Relaxed point defects in Fe6SnSi (P4/mmm)

Each is one defect in a periodic cell, named by the atoms that it adds and removes. Nearby atoms may have rearranged, and its site needn't be the most stable one. Unless it was free, the lattice is the bulk crystal's, which may come from another functional.

One interstitial H atom (Fe12HSi2Sn2, net moment 30.4 μB), relaxed in r2SCAN with the lattice free:
17
Lattice="3.8377 -3.8377 0 -7.6748 0.0007 0.0006 19.1888 0.0001 -6.9665" pbc="T T T"
Fe 17.273 -3.831 -5.391
Fe 11.514 -1.921 -5.392
Fe 15.362 -1.92 -5.391
Fe 9.596 -0.003 -5.392
H 9.592 -1.926 -5.004
Fe 5.761 -1.919 -3.485
Sn 3.839 -0.003 -3.491
Sn 7.679 -0.001 -3.49
Fe 9.595 -1.922 -3.269
Fe 0.003 -1.92 -1.611
Fe 3.841 -1.92 -1.609
Fe -1.916 -0.002 -1.611
Fe 1.921 -0.001 -1.609
Si -1.916 -1.92 -0.126
Si 1.923 -1.919 -0.033
Fe -3.835 -0.001 -0.027
Fe 0.003 -0.001 -0.025

One interstitial C atom (CFe48Si8Sn8, net moment 118 μB), relaxed in r2SCAN with the lattice free:
65
Lattice="7.8382 0 6.5935 7.8382 0 -6.5935 0 7.8382 -6.5935" pbc="T T T"
Sn 7.812 7.819 -9.872
Fe 7.794 1.972 -8.087
Fe 5.932 4.014 -8.083
Fe 9.804 3.983 -8.087
Fe 7.763 5.845 -8.083
Fe 11.845 5.845 -8.083
Fe 4.007 5.938 -8.083
Fe 9.804 7.729 -8.124
Fe 1.966 7.8 -8.087
Fe 5.839 7.77 -8.083
Fe 13.77 7.77 -8.083
Si 5.891 1.972 -6.575
Si 1.966 5.898 -6.575
Si 9.804 5.886 -6.575
Fe 7.847 0.015 -6.522
Fe 7.847 3.93 -6.522
Fe 11.762 3.93 -6.522
Si 5.885 5.892 -6.457
Si 13.724 5.892 -6.457
Fe 7.858 1.972 -5.054
Fe 5.85 3.878 -5.081
Fe 9.804 3.919 -5.054
Fe 3.871 5.857 -5.081
Fe 7.899 5.927 -5.081
Fe 11.71 5.927 -5.081
C 9.804 1.972 -4.871
Fe 5.885 5.892 -3.513
Fe 13.724 5.892 -3.513
Sn 3.908 0.031 -3.303
Fe 5.858 1.972 -3.31
Sn 0.024 3.914 -3.303
Sn 3.908 3.914 -3.303
Sn 7.812 3.964 -3.279
Sn 11.796 3.964 -3.279
Fe 1.966 5.864 -3.31
Fe 9.804 5.919 -3.31
Sn 3.958 7.819 -3.279
Fe 1.966 1.972 -3.09
Fe 9.804 1.972 -2.886
Fe 3.976 1.972 -1.494
Fe 7.723 1.972 -1.531
Fe 11.886 1.972 -1.531
Fe 5.839 4.014 -1.49
Fe 9.804 4.054 -1.531
Fe 7.763 5.938 -1.49
Si 1.966 1.972 -0.194
Si 9.804 1.972 -0.243
Fe 7.837 0.005 -0.044
Fe 11.771 0.005 -0.044
Si 5.879 1.972 0.019
Fe 7.837 3.94 -0.044
Fe 11.771 3.94 -0.044
Fe 3.924 0.015 0.072
Fe 1.966 0.026 1.54
Fe 5.92 0.067 1.512
Fe 9.804 0.133 1.456
Fe 13.689 0.067 1.512
Fe 3.913 1.972 1.54
Fe 7.965 1.972 1.456
Fe 11.643 1.972 1.456
Fe 9.804 3.812 1.456
Fe 5.92 3.878 1.512
Fe 7.899 5.857 1.512
Sn 7.862 0.03 3.29
Fe 5.913 1.972 3.284

One interstitial N atom (Fe48NSi8Sn8, net moment 119.2 μB), relaxed in r2SCAN with the lattice free:
65
Lattice="7.8675 0 6.5548 7.8675 0 -6.5548 0 7.8675 -6.5548" pbc="T T T"
Sn 7.837 7.835 -9.807
Fe 9.85 7.766 -8.092
Fe 7.839 1.98 -8.021
Fe 5.966 4.028 -8.033
Fe 9.85 3.99 -8.021
Fe 7.801 5.863 -8.033
Fe 11.898 5.863 -8.033
Fe 4.031 5.964 -8.033
Fe 1.982 7.837 -8.021
Fe 5.866 7.799 -8.033
Fe 13.834 7.799 -8.033
Fe 7.879 0.009 -6.481
Si 5.912 1.98 -6.541
Fe 7.879 3.95 -6.481
Fe 11.82 3.95 -6.481
Si 1.982 5.909 -6.541
Si 9.85 5.918 -6.541
Si 5.916 5.914 -6.416
Si 13.783 5.914 -6.416
Fe 7.864 1.98 -5.014
Fe 5.871 3.894 -5.048
Fe 9.85 3.965 -5.014
Fe 3.896 5.869 -5.048
Fe 7.936 5.958 -5.048
Fe 11.763 5.958 -5.048
Fe 1.982 7.862 -5.014
N 9.85 1.98 -4.946
Fe 5.916 5.914 -3.479
Fe 13.783 5.914 -3.479
Sn 3.925 0.037 -3.275
Fe 5.883 1.98 -3.287
Sn 0.039 3.923 -3.275
Sn 3.925 3.923 -3.275
Sn 7.837 3.992 -3.252
Sn 11.862 3.992 -3.252
Fe 1.982 5.881 -3.287
Fe 9.85 5.946 -3.287
Sn 3.995 7.835 -3.252
Fe 1.982 1.98 -3.062
Fe 9.85 1.98 -2.9
Fe 3.993 1.98 -1.467
Fe 7.768 1.98 -1.537
Fe 11.931 1.98 -1.537
Fe 5.866 4.028 -1.479
Fe 9.85 4.061 -1.537
Fe 7.801 5.964 -1.479
Si 9.85 1.98 -0.256
Si 1.982 1.98 -0.198
Fe 7.878 0.009 -0.053
Fe 11.821 0.009 -0.053
Fe 7.878 3.951 -0.053
Fe 11.821 3.951 -0.053
Si 5.92 1.98 0.014
Fe 3.953 0.009 0.073
Fe 9.85 0.145 1.445
Fe 8.015 1.98 1.445
Fe 11.685 1.98 1.445
Fe 9.85 3.815 1.445
Fe 5.96 0.066 1.506
Fe 13.739 0.066 1.506
Fe 3.968 1.98 1.541
Fe 5.96 3.894 1.506
Fe 7.936 5.869 1.506
Sn 7.906 0.037 3.28
Fe 5.949 1.98 3.267
